Relaxed structures: P4/mmm MnIr(112) on Fd-3m PrPt2(110)

2 cells of MnIr(112) on 1 of PrPt2(110), with [11-1] along [1-10]; the film is strained by +4.1% and +0.7% in the plane and −2.6% along its normal. The learned potential PET-MAD placed the film on the substrate, for up to three pairs of terminations. DFT then relaxed up to 6 Å on each side of the interface, with the rest of the substrate held and the rest of the film rigid, and the same atoms of each slab alone.

The interface (18 Ir, 18 Mn, 10 Pr and 20 Pt atoms), relaxed in r2SCAN+rVV10:
66
Lattice="5.4933 0 0 0 7.7687 0 0 0 38.4" pbc="T T F"
Pr 2.743 3.681 7.149
Pr 0.001 6.046 7.137
Pt 1.376 0.973 7.666
Pt 4.125 0.968 7.668
Pt 0 3.207 8.318
Pt 2.749 6.508 8.317
Pt 1.382 4.851 9.981
Pt 4.127 4.862 9.98
Pr 2.752 2.006 10.121
Pr 0.007 7.701 10.123
Pt 0.002 2.937 11.404
Pt 2.749 6.772 11.408
Pt 1.373 0.971 12.797
Pt 4.12 0.971 12.797
Pr 2.747 3.884 12.797
Pr 0 5.827 12.797
Pt 0 2.913 14.17
Pt 2.747 6.798 14.17
Pt 1.37 4.864 15.543
Pt 4.12 4.857 15.534
Pr 2.738 1.984 15.557
Pr 0.001 7.723 15.573
Pt 5.486 2.935 16.867
Pt 2.766 6.786 16.876
Pt 1.385 0.976 18.221
Pt 4.125 0.98 18.207
Pr 2.723 3.73 18.497
Pr 0.053 6.032 18.563
Pt 5.461 2.973 19.558
Pt 2.809 6.738 19.592
Ir 1.341 0.948 20.947
Mn 4.122 0.95 20.884
Ir 1.369 4.822 20.997
Mn 4.128 4.848 21.043
Mn 2.662 2.867 22.199
Ir 5.418 2.883 22.225
Mn 2.675 6.792 22.227
Ir 5.437 6.803 22.211
Mn 1.198 0.955 23.541
Ir 3.947 0.953 23.547
Mn 1.169 4.835 23.569
Ir 3.936 4.837 23.573
Ir 2.472 2.893 24.847
Mn 5.206 2.892 24.848
Ir 2.471 6.782 24.849
Mn 5.217 6.785 24.821
Ir 1 0.954 26.167
Mn 3.747 0.954 26.167
Ir 1 4.839 26.167
Mn 3.747 4.839 26.167
Mn 2.278 2.896 27.448
Ir 5.025 2.896 27.448
Mn 2.278 6.781 27.448
Ir 5.025 6.781 27.448
Mn 0.809 0.954 28.729
Ir 3.556 0.954 28.729
Mn 0.809 4.839 28.729
Ir 3.556 4.839 28.729
Ir 2.087 2.896 30.01
Mn 4.833 2.896 30.01
Ir 2.087 6.781 30.01
Mn 4.833 6.781 30.01
Ir 0.617 0.954 31.291
Mn 3.364 0.954 31.291
Ir 0.617 4.839 31.291
Mn 3.364 4.839 31.291

The slab of Fd-3m PrPt2(110) alone (10 Pr and 20 Pt atoms), relaxed in r2SCAN+rVV10:
30
Lattice="5.4933 0 0 0 7.7687 0 0 0 25.92" pbc="T T F"
Pr 2.743 3.681 6.588
Pr 0.001 6.046 6.577
Pt 1.376 0.973 7.106
Pt 4.125 0.968 7.108
Pt 0 3.207 7.758
Pt 2.749 6.508 7.757
Pt 1.382 4.851 9.42
Pt 4.127 4.862 9.419
Pr 2.752 2.006 9.561
Pr 0.007 7.701 9.563
Pt 0.002 2.937 10.843
Pt 2.749 6.772 10.848
Pt 1.373 0.971 12.237
Pt 4.12 0.971 12.237
Pr 2.747 3.884 12.237
Pr 0 5.827 12.237
Pt 0 2.913 13.61
Pt 2.747 6.798 13.61
Pt 1.363 4.865 14.928
Pt 4.128 4.864 14.927
Pr 5.492 7.761 14.99
Pr 2.745 2.105 15.228
Pt 5.493 2.861 16.318
Pt 2.746 6.771 16.253
Pt 1.375 0.855 17.659
Pt 4.111 0.858 17.659
Pr 5.489 5.611 17.816
Pt 2.742 6.259 18.8
Pt 5.49 2.845 18.954
Pr 2.742 3.361 19.234

The strained slab of P4/mmm MnIr(112) alone (18 Ir and 18 Mn atoms), relaxed in r2SCAN+rVV10:
36
Lattice="5.4933 0 0 0 7.7687 0 0 0 24" pbc="T T F"
Mn 4.156 0.962 6.78
Mn 4.156 4.846 6.78
Ir 1.387 0.962 6.943
Ir 1.387 4.846 6.943
Ir 5.456 2.904 8.037
Ir 5.456 6.788 8.037
Mn 2.71 2.904 8.067
Mn 2.71 6.788 8.067
Mn 1.212 0.962 9.405
Ir 3.956 0.962 9.393
Mn 1.212 4.846 9.405
Ir 3.956 4.846 9.393
Ir 2.497 2.904 10.699
Mn 5.232 2.904 10.66
Ir 2.497 6.788 10.699
Mn 5.232 6.788 10.66
Ir 1.02 0.962 12
Mn 3.766 0.962 12
Ir 1.02 4.846 12
Mn 3.766 4.846 12
Mn 2.297 2.904 13.281
Ir 5.044 2.904 13.281
Mn 2.297 6.788 13.281
Ir 5.044 6.788 13.281
Mn 0.828 0.962 14.562
Ir 3.575 0.962 14.562
Mn 0.828 4.846 14.562
Ir 3.575 4.846 14.562
Ir 2.106 2.904 15.843
Mn 4.852 2.904 15.843
Ir 2.106 6.788 15.843
Mn 4.852 6.788 15.843
Ir 0.636 0.962 17.124
Mn 3.383 0.962 17.124
Ir 0.636 4.846 17.124
Mn 3.383 4.846 17.124

The interface (18 Ir, 18 Mn, 10 Pr and 20 Pt atoms), relaxed in r2SCAN+rVV10:
66
Lattice="5.4933 0 0 0 7.7687 0 0 0 38.4" pbc="T T F"
Pt 2.754 7.176 6.711
Pr 2.748 2.242 7.375
Pr 0.003 7.57 7.539
Pt 1.358 4.801 8.068
Pt 4.139 4.802 8.067
Pt 0.003 2.58 8.795
Pt 2.747 6.768 9.303
Pt 1.369 0.973 10.524
Pt 4.127 0.972 10.521
Pr 2.747 3.751 10.554
Pr 5.492 5.841 10.621
Pt 0.001 2.917 11.901
Pt 2.749 6.839 11.997
Pr 0 0 13.326
Pr 2.747 1.942 13.326
Pt 1.373 4.856 13.326
Pt 4.12 4.856 13.326
Pt 0.003 2.87 14.668
Pt 2.742 6.819 14.672
Pr 5.49 5.866 16.038
Pt 1.368 0.966 16.105
Pt 4.112 0.965 16.084
Pr 2.736 3.815 16.066
Pt 5.465 2.902 17.432
Pt 2.74 6.791 17.359
Pt 4.11 4.837 18.69
Pt 1.327 4.873 18.687
Pr 5.47 7.587 18.995
Pr 2.576 2.24 19.091
Pt 2.739 6.885 20.035
Ir 1.156 4.844 21.328
Mn 3.959 4.833 21.283
Ir 1.199 1.011 21.39
Mn 3.989 0.959 21.477
Ir 5.267 2.939 22.558
Mn 2.501 2.953 22.578
Mn 2.454 6.773 22.622
Ir 5.24 6.766 22.584
Mn 1.021 4.857 23.928
Ir 3.765 4.863 23.928
Mn 0.973 0.972 23.958
Ir 3.733 0.97 23.966
Ir 2.287 2.919 25.226
Mn 5.027 2.918 25.188
Ir 2.284 6.796 25.238
Mn 5.031 6.794 25.205
Ir 0.806 0.971 26.548
Mn 3.553 0.971 26.548
Ir 0.806 4.855 26.548
Mn 3.553 4.855 26.548
Mn 2.084 2.913 27.829
Ir 4.83 2.913 27.829
Mn 2.084 6.797 27.829
Ir 4.83 6.797 27.829
Mn 0.615 0.971 29.11
Ir 3.361 0.971 29.11
Mn 0.615 4.855 29.11
Ir 3.361 4.855 29.11
Ir 1.892 2.913 30.391
Mn 4.639 2.913 30.391
Ir 1.892 6.797 30.391
Mn 4.639 6.797 30.391
Ir 0.423 0.971 31.672
Mn 3.17 0.971 31.672
Ir 0.423 4.855 31.672
Mn 3.17 4.855 31.672

The slab of Fd-3m PrPt2(110) alone (10 Pr and 20 Pt atoms), relaxed in r2SCAN+rVV10:
30
Lattice="5.4933 0 0 0 7.7687 0 0 0 26.88" pbc="T T F"
Pt 2.754 7.176 6.805
Pr 2.748 2.242 7.469
Pr 0.003 7.57 7.632
Pt 1.358 4.801 8.161
Pt 4.139 4.802 8.161
Pt 0.003 2.58 8.889
Pt 2.747 6.768 9.397
Pt 1.369 0.973 10.617
Pt 4.127 0.972 10.615
Pr 2.747 3.751 10.648
Pr 5.492 5.841 10.714
Pt 0.001 2.917 11.994
Pt 2.749 6.839 12.091
Pr 0 0 13.42
Pr 2.747 1.942 13.42
Pt 1.373 4.856 13.42
Pt 4.12 4.856 13.42
Pt 5.492 2.924 14.831
Pt 2.746 6.824 14.763
Pr 2.746 3.829 16.108
Pr 5.492 5.833 16.11
Pt 1.368 0.961 16.184
Pt 4.124 0.959 16.183
Pt 2.744 6.759 17.427
Pt 5.49 2.645 17.82
Pt 1.359 4.794 18.649
Pt 4.126 4.792 18.649
Pr 2.742 2.023 18.992
Pr 5.488 7.532 19.063
Pt 2.741 7.053 20.018

The interface (18 Ir, 18 Mn, 10 Pr and 20 Pt atoms), relaxed in r2SCAN+rVV10:
66
Lattice="5.4933 0 0 0 7.7687 0 0 0 38.4" pbc="T T F"
Pt 5.489 2.725 7.078
Pt 2.747 7.011 7.089
Pr 2.741 2.186 7.57
Pr 5.491 7.541 7.577
Pt 1.373 4.861 8.371
Pt 4.117 4.858 8.371
Pt 0.003 2.881 9.687
Pt 2.746 6.825 9.697
Pr 2.745 3.793 10.939
Pr 5.489 5.918 10.939
Pt 1.374 0.972 11.027
Pt 4.124 0.971 11.027
Pt 0 2.913 12.391
Pt 2.747 6.798 12.391
Pr 0 0 13.764
Pr 2.747 1.942 13.764
Pt 1.373 4.856 13.764
Pt 4.12 4.856 13.764
Pt 5.488 2.928 15.118
Pt 2.748 6.769 15.114
Pt 1.368 0.971 16.395
Pt 4.102 0.985 16.405
Pr 0.012 5.747 16.471
Pr 2.747 3.892 16.616
Pt 5.459 2.949 17.947
Pt 2.763 6.769 17.872
Pr 5.431 0.077 18.905
Pr 2.636 1.743 19.11
Pt 1.379 4.935 19.364
Pt 4.133 4.929 19.433
Ir 2.735 6.898 20.744
Mn 0.035 3.101 20.824
Ir 2.831 3.251 21.216
Mn 0.045 6.698 21.217
Ir 1.278 1.108 22.113
Mn 4.041 1.076 22.177
Mn 4.055 5.088 22.341
Ir 1.288 4.972 22.375
Ir 5.278 3.03 23.548
Mn 2.544 6.981 23.52
Mn 2.538 2.993 23.667
Ir 5.312 6.978 23.658
Mn 1.089 1.129 24.861
Ir 3.843 1.103 24.893
Mn 1.059 4.982 24.906
Ir 3.815 5.002 24.911
Ir 2.347 3.053 26.22
Mn 5.093 3.053 26.22
Ir 2.347 6.937 26.22
Mn 5.093 6.937 26.22
Ir 0.878 1.111 27.501
Mn 3.624 1.111 27.501
Ir 0.878 4.995 27.501
Mn 3.624 4.995 27.501
Mn 2.155 3.053 28.782
Ir 4.902 3.053 28.782
Mn 2.155 6.937 28.782
Ir 4.902 6.937 28.782
Mn 0.686 1.111 30.063
Ir 3.433 1.111 30.063
Mn 0.686 4.995 30.063
Ir 3.433 4.995 30.063
Ir 1.964 3.053 31.345
Mn 4.71 3.053 31.345
Ir 1.964 6.937 31.345
Mn 4.71 6.937 31.345

The slab of Fd-3m PrPt2(110) alone (10 Pr and 20 Pt atoms), relaxed in r2SCAN+rVV10:
30
Lattice="5.4933 0 0 0 7.7687 0 0 0 25.6" pbc="T T F"
Pt 5.489 2.725 6.634
Pt 2.747 7.011 6.645
Pr 2.741 2.186 7.126
Pr 5.491 7.541 7.133
Pt 1.373 4.861 7.927
Pt 4.117 4.858 7.927
Pt 0.003 2.881 9.243
Pt 2.746 6.825 9.253
Pr 2.745 3.793 10.495
Pr 5.489 5.918 10.495
Pt 1.374 0.972 10.584
Pt 4.124 0.971 10.583
Pt 0 2.913 11.947
Pt 2.747 6.798 11.947
Pr 0 0 13.32
Pr 2.747 1.942 13.32
Pt 1.373 4.856 13.32
Pt 4.12 4.856 13.32
Pt 0 2.894 14.689
Pt 2.747 6.817 14.69
Pr 2.747 3.857 15.947
Pr 0 5.854 15.947
Pt 1.375 0.971 16.074
Pt 4.121 0.97 16.074
Pt 0.001 2.699 17.636
Pt 2.747 7.009 17.634
Pt 1.375 4.854 18.413
Pt 4.122 4.855 18.413
Pr 2.748 2.127 18.782
Pr 0.001 7.58 18.783
